Relaxed structures: I4/mcm Hf2Ge(112) on Pnma TcP3(100)

1 cell of Hf2Ge(112) on 3 of TcP3(100), with [11-1] along [001]; the film is strained by +0.2% and −4.0% in the plane and +1.1% along its normal. The learned potential PET-MAD placed the film on the substrate, for up to three pairs of terminations. DFT then relaxed up to 6 Å on each side of the interface, with the rest of the substrate held and the rest of the film rigid, and the same atoms of each slab alone.

The interface (12 Ge, 24 Hf, 54 P and 18 Tc atoms), relaxed in r2SCAN+rVV10:
108
Lattice="0 5.1293 0 -9.3166 0 0 0 0 50.4" pbc="T T F"
P -7 2.448 7.47
P -3.894 2.448 7.47
P -0.789 2.448 7.47
Tc -8.55 0.881 8.372
Tc -5.444 0.881 8.372
Tc -2.339 0.881 8.372
P -6.997 4.252 8.687
P -3.892 4.252 8.687
P -0.786 4.252 8.687
P -8.542 1.855 10.359
P -5.436 1.855 10.359
P -2.331 1.855 10.359
P -6.99 3.37 10.732
P -3.885 3.37 10.732
P -0.779 3.37 10.732
P -8.54 0.92 12.359
P -5.435 0.92 12.359
P -2.329 0.92 12.359
Tc -6.987 4.364 12.849
Tc -3.882 4.364 12.849
Tc -0.776 4.364 12.849
P -8.54 2.677 13.715
P -5.435 2.677 13.715
P -2.329 2.677 13.715
P -6.987 0.113 15.045
P -3.882 0.113 15.045
P -0.776 0.113 15.045
Tc -8.54 1.799 15.91
Tc -5.435 1.799 15.91
Tc -2.329 1.799 15.91
P -6.987 3.485 16.4
P -3.882 3.485 16.4
P -0.776 3.485 16.4
P -8.54 0.754 18.024
P -5.435 0.754 18.024
P -2.329 0.754 18.024
P -6.987 4.376 18.407
P -3.882 4.376 18.407
P -0.776 4.376 18.407
P -8.54 1.644 20.031
P -5.435 1.644 20.031
P -2.329 1.644 20.031
Tc -6.987 3.33 20.521
Tc -3.882 3.33 20.521
Tc -0.776 3.33 20.521
P -8.54 5.017 21.386
P -5.435 5.017 21.386
P -2.329 5.017 21.386
P -6.987 2.452 22.716
P -3.882 2.452 22.716
P -0.776 2.452 22.716
Tc -8.54 0.766 23.582
Tc -5.435 0.766 23.582
Tc -2.329 0.766 23.582
P -6.993 4.209 24.085
P -3.882 4.214 24.08
P -0.771 4.209 24.085
P -8.54 1.779 25.703
P -5.405 1.8 25.674
P -2.358 1.8 25.674
P -6.964 3.279 26.108
P -3.882 3.334 26.103
P -0.8 3.28 26.109
P -8.54 0.579 27.499
P -5.375 0.873 27.67
P -2.388 0.873 27.67
Tc -6.725 4.266 28.157
Tc -3.882 4.278 28.191
Tc -1.038 4.266 28.157
P -5.406 2.613 28.986
P -2.357 2.613 28.986
P -8.54 2.97 29.179
Hf -8.539 0.461 29.952
Hf -3.881 1.732 30.824
Ge -6.176 0.354 31.247
Ge -1.586 0.353 31.246
Hf -6.98 2.941 31.246
Hf -0.781 2.94 31.247
Hf -3.881 4.163 32.22
Hf -8.54 0.451 32.974
Hf -5.321 1.661 33.664
Hf -2.442 1.66 33.663
Ge -6.244 4.226 33.659
Ge -1.518 4.226 33.66
Hf -8.539 2.87 34.438
Hf -3.881 4.32 35.253
Hf -7.11 0.399 35.983
Hf -0.653 0.396 35.99
Ge -6.195 2.965 35.987
Ge -1.568 2.962 35.984
Hf -3.881 1.609 36.737
Hf -8.541 3.08 37.55
Ge -6.219 1.716 38.286
Ge -1.545 1.716 38.289
Hf -5.307 4.285 38.282
Hf -2.456 4.284 38.282
Hf -8.54 0.357 39.051
Hf -3.882 1.834 39.898
Ge -6.182 0.439 40.603
Ge -1.582 0.44 40.605
Hf -7.107 3.02 40.572
Hf -0.654 3.022 40.576
Hf -3.883 4.274 41.506
Hf -8.54 0.499 42.111
Hf -5.381 1.858 42.796
Hf -2.385 1.855 42.8
Ge -6.258 4.407 42.998
Ge -1.503 4.403 42.999

The strained slab of I4/mcm Hf2Ge(112) alone (12 Ge and 24 Hf atoms), relaxed in r2SCAN+rVV10:
36
Lattice="0 5.1293 0 -9.3166 0 0 0 0 26.88" pbc="T T F"
Hf -8.539 0.315 6.921
Hf -3.881 1.83 7.801
Ge -6.127 0.425 7.991
Ge -1.635 0.425 7.991
Hf -7.108 2.97 8.395
Hf -0.654 2.97 8.396
Hf -3.881 4.261 9.2
Hf -8.539 0.521 9.823
Hf -5.322 1.719 10.564
Hf -2.44 1.718 10.564
Ge -6.244 4.298 10.653
Ge -1.518 4.298 10.654
Hf -8.539 2.911 11.387
Hf -3.881 4.374 12.225
Hf -7.11 0.452 12.947
Ge -1.568 3.015 12.947
Hf -0.652 0.448 12.953
Ge -6.195 3.018 12.951
Hf -3.881 1.662 13.7
Hf -8.541 3.132 14.514
Ge -6.218 1.769 15.25
Hf -5.307 4.338 15.246
Hf -2.456 4.336 15.246
Ge -1.545 1.769 15.253
Hf -8.54 0.409 16.015
Hf -3.882 1.887 16.861
Hf -7.107 3.073 17.536
Hf -0.654 3.074 17.54
Ge -6.182 0.492 17.567
Ge -1.582 0.493 17.568
Hf -3.883 4.327 18.47
Hf -8.54 0.552 19.075
Hf -5.381 1.911 19.759
Hf -2.385 1.908 19.764
Ge -6.258 4.46 19.962
Ge -1.503 4.456 19.963

The interface (12 Ge, 24 Hf, 54 P and 18 Tc atoms), relaxed in r2SCAN+rVV10:
108
Lattice="0 5.1293 0 -9.3166 0 0 0 0 50.4" pbc="T T F"
P -7 2.448 7.509
P -3.894 2.448 7.509
P -0.789 2.448 7.509
Tc -8.55 0.881 8.411
Tc -5.444 0.881 8.411
Tc -2.339 0.881 8.411
P -6.997 4.252 8.726
P -3.892 4.252 8.726
P -0.786 4.252 8.726
P -8.542 1.855 10.398
P -5.436 1.855 10.398
P -2.331 1.855 10.398
P -6.99 3.37 10.77
P -3.885 3.37 10.77
P -0.779 3.37 10.77
P -8.54 0.92 12.398
P -5.435 0.92 12.398
P -2.329 0.92 12.398
Tc -6.987 4.364 12.888
Tc -3.882 4.364 12.888
Tc -0.776 4.364 12.888
P -8.54 2.677 13.753
P -5.435 2.677 13.753
P -2.329 2.677 13.753
P -6.987 0.113 15.083
P -3.882 0.113 15.083
P -0.776 0.113 15.083
Tc -8.54 1.799 15.949
Tc -5.435 1.799 15.949
Tc -2.329 1.799 15.949
P -6.987 3.485 16.439
P -3.882 3.485 16.439
P -0.776 3.485 16.439
P -8.54 0.754 18.062
P -5.435 0.754 18.062
P -2.329 0.754 18.062
P -6.987 4.376 18.446
P -3.882 4.376 18.446
P -0.776 4.376 18.446
P -8.54 1.644 20.069
P -5.435 1.644 20.069
P -2.329 1.644 20.069
Tc -6.987 3.33 20.559
Tc -3.882 3.33 20.559
Tc -0.776 3.33 20.559
P -8.54 5.017 21.425
P -5.435 5.017 21.425
P -2.329 5.017 21.425
P -6.987 2.452 22.755
P -3.882 2.452 22.755
P -0.776 2.452 22.755
Tc -8.54 0.766 23.62
Tc -5.435 0.766 23.62
Tc -2.329 0.766 23.62
P -6.983 4.218 24.106
P -0.791 4.21 24.14
P -3.87 4.202 24.15
P -8.53 1.821 25.649
P -5.431 1.793 25.686
P -2.313 1.733 25.852
P -6.963 3.304 26.099
P -3.879 3.269 26.206
P -0.777 3.289 26.177
P -8.425 0.804 27.546
P -5.497 0.821 27.633
P -2.294 0.7 27.828
Tc -6.97 4.23 28.176
Tc -4.116 4.286 28.257
Tc -0.433 4.28 28.291
P -8.438 2.481 28.844
P -5.519 2.533 28.934
P -2.276 3.481 29.469
Hf -1.097 1.299 30.151
Ge -8.057 5.066 30.738
Ge -3.485 0.083 30.874
Hf -7.189 2.481 31.048
Hf -4.166 2.611 31.047
Hf -1.05 3.752 31.794
Hf -5.725 5.126 32.494
Hf -8.931 1.24 33.245
Hf -2.466 1.248 33.294
Ge -8.032 3.814 33.278
Ge -3.373 3.828 33.317
Hf -5.707 2.441 33.981
Hf -1.036 3.911 34.85
Ge -8.05 2.541 35.584
Ge -3.361 2.543 35.587
Hf -7.135 5.103 35.59
Hf -4.276 5.107 35.584
Hf -1.047 1.188 36.337
Hf -5.707 2.658 37.151
Ge -8.019 1.301 37.901
Ge -3.392 1.298 37.898
Hf -8.935 3.864 37.898
Hf -2.477 3.861 37.904
Hf -5.707 5.074 38.595
Hf -1.048 1.416 39.516
Ge -8.07 0.017 40.183
Ge -3.343 0.014 40.183
Hf -7.136 2.604 40.221
Hf -4.274 2.601 40.223
Hf -1.047 3.847 41.159
Hf -5.706 0.169 41.651
Hf -8.816 1.396 42.43
Hf -2.593 1.394 42.427
Ge -8.011 3.943 42.702
Ge -3.394 3.943 42.705
Hf -5.703 2.661 43.032

The strained slab of I4/mcm Hf2Ge(112) alone (12 Ge and 24 Hf atoms), relaxed in r2SCAN+rVV10:
36
Lattice="0 5.1293 0 -9.3166 0 0 0 0 25.6" pbc="T T F"
Hf -0.986 1.283 6.558
Ge -7.973 5.094 6.744
Ge -3.316 5.095 6.745
Hf -7.185 2.527 7.125
Hf -4.104 2.527 7.124
Hf -0.986 3.774 7.848
Hf -5.645 0.003 8.407
Hf -8.864 1.265 9.305
Hf -2.425 1.265 9.306
Ge -7.954 3.846 9.369
Ge -3.335 3.846 9.368
Hf -5.645 2.437 10.015
Hf -0.987 3.91 10.935
Ge -7.99 2.551 11.64
Ge -3.301 2.554 11.643
Hf -7.075 5.114 11.646
Hf -4.216 5.117 11.64
Hf -0.987 1.198 12.393
Hf -5.647 2.669 13.207
Ge -7.959 1.311 13.957
Ge -3.332 1.308 13.954
Hf -8.874 3.875 13.954
Hf -2.417 3.871 13.96
Hf -5.646 5.085 14.652
Hf -0.988 1.426 15.572
Ge -8.009 0.027 16.239
Ge -3.283 0.025 16.24
Hf -7.075 2.614 16.278
Hf -4.213 2.611 16.279
Hf -0.987 3.857 17.216
Hf -5.645 0.18 17.707
Hf -8.755 1.406 18.487
Hf -2.533 1.405 18.483
Ge -7.951 3.954 18.758
Ge -3.334 3.953 18.762
Hf -5.643 2.671 19.088

The interface (12 Ge, 24 Hf, 54 P and 18 Tc atoms), relaxed in r2SCAN+rVV10:
108
Lattice="0 5.1293 0 -9.3166 0 0 0 0 50.4" pbc="T T F"
P -7 2.448 7.111
P -3.894 2.448 7.111
P -0.789 2.448 7.111
Tc -8.55 0.881 8.013
Tc -5.444 0.881 8.013
Tc -2.339 0.881 8.013
P -6.997 4.252 8.328
P -3.892 4.252 8.328
P -0.786 4.252 8.328
P -8.542 1.855 10
P -5.436 1.855 10
P -2.331 1.855 10
P -6.99 3.37 10.373
P -3.885 3.37 10.373
P -0.779 3.37 10.373
P -8.54 0.92 12
P -5.435 0.92 12
P -2.329 0.92 12
Tc -6.987 4.364 12.49
Tc -3.882 4.364 12.49
Tc -0.776 4.364 12.49
P -8.54 2.677 13.356
P -5.435 2.677 13.356
P -2.329 2.677 13.356
P -6.987 0.113 14.686
P -3.882 0.113 14.686
P -0.776 0.113 14.686
Tc -8.54 1.799 15.551
Tc -5.435 1.799 15.551
Tc -2.329 1.799 15.551
P -6.987 3.485 16.041
P -3.882 3.485 16.041
P -0.776 3.485 16.041
P -8.54 0.754 17.665
P -5.435 0.754 17.665
P -2.329 0.754 17.665
P -6.987 4.376 18.049
P -3.882 4.376 18.049
P -0.776 4.376 18.049
P -8.54 1.644 19.672
P -5.435 1.644 19.672
P -2.329 1.644 19.672
Tc -6.987 3.33 20.162
Tc -3.882 3.33 20.162
Tc -0.776 3.33 20.162
P -8.54 5.017 21.027
P -5.435 5.017 21.027
P -2.329 5.017 21.027
P -6.987 2.452 22.357
P -3.882 2.452 22.357
P -0.776 2.452 22.357
Tc -8.54 0.766 23.223
Tc -5.435 0.766 23.223
Tc -2.329 0.766 23.223
P -6.977 4.207 23.737
P -3.892 4.207 23.737
P -0.776 4.218 23.695
P -8.539 1.808 25.298
P -2.33 1.808 25.299
P -5.435 1.739 25.396
P -0.777 3.321 25.694
P -6.997 3.291 25.77
P -3.873 3.291 25.77
P -8.594 0.886 27.272
P -2.275 0.887 27.273
P -5.434 0.71 27.396
Tc -0.777 4.32 27.683
Tc -7.218 4.271 27.886
Tc -3.651 4.271 27.887
P -5.434 2.701 28.421
P -8.817 2.58 28.632
P -2.049 2.579 28.632
Ge -7.986 4.973 30.34
Ge -2.873 4.971 30.34
Hf -6.954 2.5 30.433
Hf -3.911 2.499 30.432
Hf -0.772 1.578 30.899
Hf -5.43 5.029 31.888
Ge -7.787 1.221 32.648
Ge -3.074 1.221 32.646
Hf -8.638 3.797 32.743
Hf -2.223 3.796 32.744
Hf -5.43 2.591 33.347
Hf -0.772 1.167 34.202
Ge -7.758 2.498 34.986
Ge -3.102 2.498 34.988
Hf -6.865 5.073 34.966
Hf -3.995 5.074 34.965
Hf -0.771 3.885 35.735
Hf -5.431 2.415 36.549
Hf -8.658 1.209 37.296
Hf -2.201 1.212 37.302
Ge -7.743 3.772 37.299
Ge -3.116 3.775 37.296
Hf -5.431 0.002 38.002
Hf -0.772 3.659 38.85
Hf -6.861 2.457 39.643
Hf -3.996 2.46 39.645
Ge -7.79 5.037 39.584
Ge -3.071 5.04 39.584
Hf -0.772 1.252 40.41
Hf -5.429 4.953 41.056
Hf -8.642 3.684 41.847
Hf -2.217 3.685 41.847
Ge -7.695 1.125 42.167
Ge -3.162 1.127 42.168
Hf -5.429 2.512 42.441
Hf -0.773 1.129 43.328

The strained slab of I4/mcm Hf2Ge(112) alone (12 Ge and 24 Hf atoms), relaxed in r2SCAN+rVV10:
36
Lattice="0 5.1293 0 -9.3166 0 0 0 0 26.88" pbc="T T F"
Ge -7.817 0.044 6.897
Ge -3.019 0.044 6.898
Hf -6.902 2.617 7.103
Hf -3.934 2.618 7.103
Hf -0.76 1.384 7.792
Hf -5.418 5.063 8.446
Ge -7.727 1.227 9.286
Ge -3.11 1.227 9.285
Hf -8.636 3.818 9.326
Hf -2.201 3.818 9.327
Hf -5.418 2.617 9.99
Hf -0.76 1.157 10.833
Ge -7.753 2.516 11.611
Ge -3.084 2.516 11.613
Hf -6.846 5.086 11.616
Hf -3.99 5.086 11.616
Hf -0.759 3.888 12.368
Hf -5.42 2.417 13.182
Hf -8.647 1.211 13.929
Hf -2.189 1.215 13.935
Ge -7.732 3.775 13.932
Ge -3.104 3.778 13.929
Hf -5.419 0.005 14.635
Hf -0.761 3.661 15.483
Ge -7.778 5.04 16.217
Ge -3.059 5.042 16.217
Hf -6.85 2.459 16.276
Hf -3.985 2.462 16.278
Hf -0.761 1.255 17.043
Hf -5.418 4.956 17.689
Hf -8.631 3.686 18.48
Hf -2.205 3.688 18.48
Ge -7.684 1.128 18.8
Ge -3.151 1.13 18.801
Hf -5.418 2.515 19.074
Hf -0.761 1.132 19.96
